Relaxed surfaces of Ba2Ra2O7 (P2/m)

Miller indices refer to the conventional cell with roughly a = 8.5 Å, b = 5.5 Å, c = 4.3 Å, beta = 101.9°. A slab's termination, or an adsorbate's site, needn't be the most stable one. Unless it was free, the lattice is the bulk crystal's, which may come from another functional.

A (20-1) slab (8 Ba, 28 O and 8 Ra atoms), relaxed in r2SCAN+rVV10:
44
Lattice="5.4742 0 0 0 10.9269 0 0 0 27.4764" pbc="T T F"
O 2.737 5.53 7.916
O 2.737 0.006 8.014
O 0 2.723 7.965
Ba 2.737 2.764 8.722
Ra 0 5.515 8.684
Ba 2.737 8.224 8.781
Ra 0 0.017 8.925
O 0 8.223 9.099
O 2.737 5.484 9.407
O 2.737 0.044 9.497
O 0 2.788 9.453
O 0 5.452 11.325
O 2.737 8.213 11.301
O 2.737 2.791 11.359
O 0 0.062 11.862
Ra 0 8.235 11.942
Ba 2.737 0.022 12.052
Ra 0 2.749 12.117
Ba 2.737 5.51 12.069
O 2.737 2.772 12.833
O 0 5.494 12.803
O 2.737 8.229 12.771
O 2.737 0.067 14.643
O 2.737 5.537 14.705
O 0 8.273 14.673
Ra 0 0.09 15.36
Ba 2.737 2.817 15.424
Ba 2.737 8.256 15.408
Ra 0 5.532 15.534
O 0 2.778 15.615
O 2.737 0.048 16.118
O 2.737 5.553 16.175
O 0 8.314 16.151
O 0 0.052 18.024
O 2.737 2.796 17.979
O 2.737 8.282 18.069
O 0 5.544 18.377
Ra 0 2.822 18.552
Ba 2.737 5.543 18.695
Ba 2.737 0.075 18.754
Ra 0 8.251 18.793
O 0 0.116 19.512
O 2.737 2.833 19.462
O 2.737 8.236 19.56

A (10-1) slab (12 Ba, 42 O and 12 Ra atoms), relaxed in r2SCAN+rVV10:
66
Lattice="8.8279 0 0 0 10.9484 0 0 0 28.3044" pbc="T T F"
Ba 0.108 2.737 8.112
O 2.866 2.737 8.272
O 3.237 8.211 8.391
O 0.014 0.507 8.467
O 0.014 4.967 8.467
Ra 2.566 5.596 8.932
Ra 2.566 10.826 8.932
O 2.313 2.737 9.64
O 2.592 8.211 9.699
Ba 4.942 2.737 10.11
Ba 5.194 8.211 10.143
O 4.911 0.031 10.375
O 7.727 2.737 10.353
O 4.911 5.444 10.375
O 7.938 8.211 10.391
Ra 7.593 0.007 10.906
Ra 7.593 5.468 10.906
O 1.566 5.477 11.359
O 1.566 10.946 11.359
O 7.264 2.737 11.742
O 7.403 8.211 11.771
Ba 1.308 8.211 12.047
Ba 1.259 2.737 12.088
O 4.049 2.737 12.438
O 4.161 8.211 12.452
O 0.981 0.003 12.707
O 0.981 5.472 12.707
Ra 3.881 5.479 13.035
Ra 3.881 10.944 13.035
O 3.459 2.737 13.778
O 3.588 8.211 13.797
O 6.348 0 14.152
Ba 6.303 2.737 14.153
O 6.348 5.474 14.152
Ba 6.392 8.211 14.152
O 0.279 2.737 14.507
O 0.408 8.211 14.526
Ra 8.814 0.005 15.269
Ra 8.814 5.47 15.269
O 2.887 5.477 15.597
O 2.887 10.946 15.597
O 8.534 2.737 15.852
O 8.646 8.211 15.867
Ba 2.609 8.211 16.217
Ba 2.56 2.737 16.258
O 5.293 2.737 16.534
O 5.432 8.211 16.562
O 2.302 0.003 16.945
O 2.302 5.472 16.945
Ra 5.102 5.481 17.398
Ra 5.102 10.942 17.398
O 4.757 2.737 17.913
O 7.785 5.505 17.93
O 7.785 10.918 17.93
O 4.969 8.211 17.951
Ba 7.502 2.737 18.162
Ba 7.753 8.211 18.194
O 1.276 2.737 18.606
O 1.554 8.211 18.664
Ra 1.302 0.122 19.372
Ra 1.302 5.352 19.372
O 3.854 5.982 19.837
O 3.854 10.441 19.837
O 0.631 2.737 19.913
O 1.002 8.211 20.032
Ba 3.76 8.211 20.192

A (201) slab (8 Ba, 28 O and 8 Ra atoms), relaxed in r2SCAN+rVV10:
44
Lattice="5.4742 0 0 0 13.3408 0 0 0 24.1575" pbc="T T F"
Ra 0 0.005 7.916
O 2.737 0.702 8.018
O 0 2.644 7.97
Ba 2.737 3.395 8.044
O 0 4.126 7.972
Ra 0 6.858 7.993
O 2.737 12.561 8.01
O 2.737 5.99 8.069
O 2.737 7.46 8.069
Ba 2.737 9.979 8.123
O 0 9.708 8.233
O 0 0.73 10.525
O 0 12.586 10.547
O 2.737 2.633 10.655
Ra 0 3.467 10.702
O 2.737 4.105 10.695
O 0 6.656 10.672
Ba 2.737 6.67 10.703
Ba 2.737 13.326 10.661
O 2.737 9.23 10.79
Ra 0 9.87 10.8
O 2.737 10.7 10.766
Ra 0 0.118 13.358
O 2.737 0.758 13.368
O 2.737 12.629 13.391
O 0 3.332 13.486
Ba 2.737 3.318 13.454
O 2.737 5.883 13.462
Ra 0 6.52 13.456
O 2.737 7.355 13.503
Ba 2.737 10.003 13.496
O 0 9.258 13.632
O 0 10.742 13.611
O 0 0.28 15.925
Ba 2.737 0.008 16.035
O 2.737 2.528 16.089
O 2.737 3.998 16.088
Ba 2.737 6.593 16.114
O 2.737 9.286 16.139
O 2.737 10.768 16.148
Ra 0 3.13 16.164
O 0 5.862 16.186
O 0 7.344 16.188
Ra 0 9.983 16.242

A (100) slab (8 Ba, 28 O and 8 Ra atoms), relaxed in r2SCAN+rVV10:
44
Lattice="5.4742 0 0 0 8.6495 0 0 0 32.773" pbc="T T F"
Ba 2.737 7.85 8.144
O 0 8.058 8.393
O 2.737 5.507 9.45
O 2.737 1.118 9.615
Ra 0 1.597 9.96
Ra 0 6.074 10.062
O 2.737 6.605 10.461
O 2.737 2.136 10.666
O 0 3.748 11.695
O 0 8.112 11.708
Ba 2.737 4.288 12.098
Ba 2.737 8.641 12.222
O 0 0.614 12.632
O 0 4.914 12.613
O 2.737 2.053 13.843
O 2.737 6.355 13.833
Ra 0 2.673 14.352
Ra 0 6.973 14.366
O 2.737 3.203 14.759
O 2.737 7.495 14.769
O 0 0.835 16.38
Ba 2.737 0.851 16.384
O 0 5.183 16.393
Ba 2.737 5.167 16.389
O 2.737 2.815 18.014
O 2.737 7.173 18.004
Ra 0 3.344 18.421
Ra 0 7.694 18.407
O 2.737 3.965 18.93
O 2.737 8.313 18.94
O 0 5.404 20.141
O 0 1.104 20.16
Ba 2.737 6.026 20.551
Ba 2.737 1.729 20.675
O 0 2.27 21.078
O 0 6.555 21.065
O 2.737 3.882 22.107
O 2.737 8.062 22.312
Ra 0 8.593 22.711
Ra 0 4.42 22.813
O 2.737 4.9 23.158
O 2.737 0.511 23.323
O 0 6.61 24.38
Ba 2.737 6.817 24.629

A (20-1) slab (12 Ba, 42 O and 12 Ra atoms), relaxed in r2SCAN+rVV10 with the first 22 atoms held:
66
Lattice="5.4742 0 0 0 10.9269 0 0 0 34.1466" pbc="T T F"
O 2.737 0.051 14.63
O 2.737 5.539 14.71
O 0 8.234 14.666
Ra 0 0.079 15.301
O 0 2.796 15.406
Ba 2.737 2.796 15.406
Ba 2.737 8.26 15.406
Ra 0 5.513 15.51
O 2.737 0.054 16.102
O 0 8.286 16.145
O 2.737 5.542 16.181
O 0 0.06 18.001
O 2.737 2.804 17.965
O 2.737 8.292 18.045
Ra 0 2.833 18.637
Ba 2.737 0.086 18.741
O 0 5.55 18.741
Ba 2.737 5.55 18.741
Ra 0 8.267 18.845
O 2.737 2.807 19.437
O 0 0.112 19.48
O 2.737 8.295 19.516
O 2.737 5.53 7.922
O 2.737 0.008 8.014
O 0 2.723 7.975
Ba 2.737 2.767 8.734
Ra 0 5.51 8.694
Ba 2.737 8.224 8.778
Ra 0 0.029 8.93
O 0 8.227 9.094
O 2.737 5.488 9.413
O 2.737 0.044 9.497
O 0 2.789 9.464
O 0 5.452 11.341
O 2.737 8.217 11.298
O 2.737 2.792 11.359
O 0 0.058 11.907
Ra 0 8.238 11.933
Ba 2.737 0.032 12.047
Ba 2.737 5.509 12.069
Ra 0 2.755 12.161
O 2.737 2.776 12.832
O 0 5.508 12.817
O 2.737 8.234 12.768
O 0 2.838 21.33
O 2.737 5.57 21.315
O 2.737 0.112 21.379
Ra 0 5.591 21.986
Ba 2.737 2.837 22.078
Ba 2.737 8.314 22.1
Ra 0 0.108 22.213
O 0 8.288 22.24
O 2.737 0.129 22.849
O 0 2.894 22.806
O 2.737 5.554 22.788
O 2.737 8.302 24.649
O 2.737 2.858 24.734
O 0 5.557 24.683
O 0 0.119 25.052
Ra 0 8.317 25.216
Ba 2.737 0.122 25.369
Ba 2.737 5.579 25.413
Ra 0 2.836 25.452
O 2.737 8.338 26.132
O 2.737 2.816 26.225
O 0 5.623 26.172
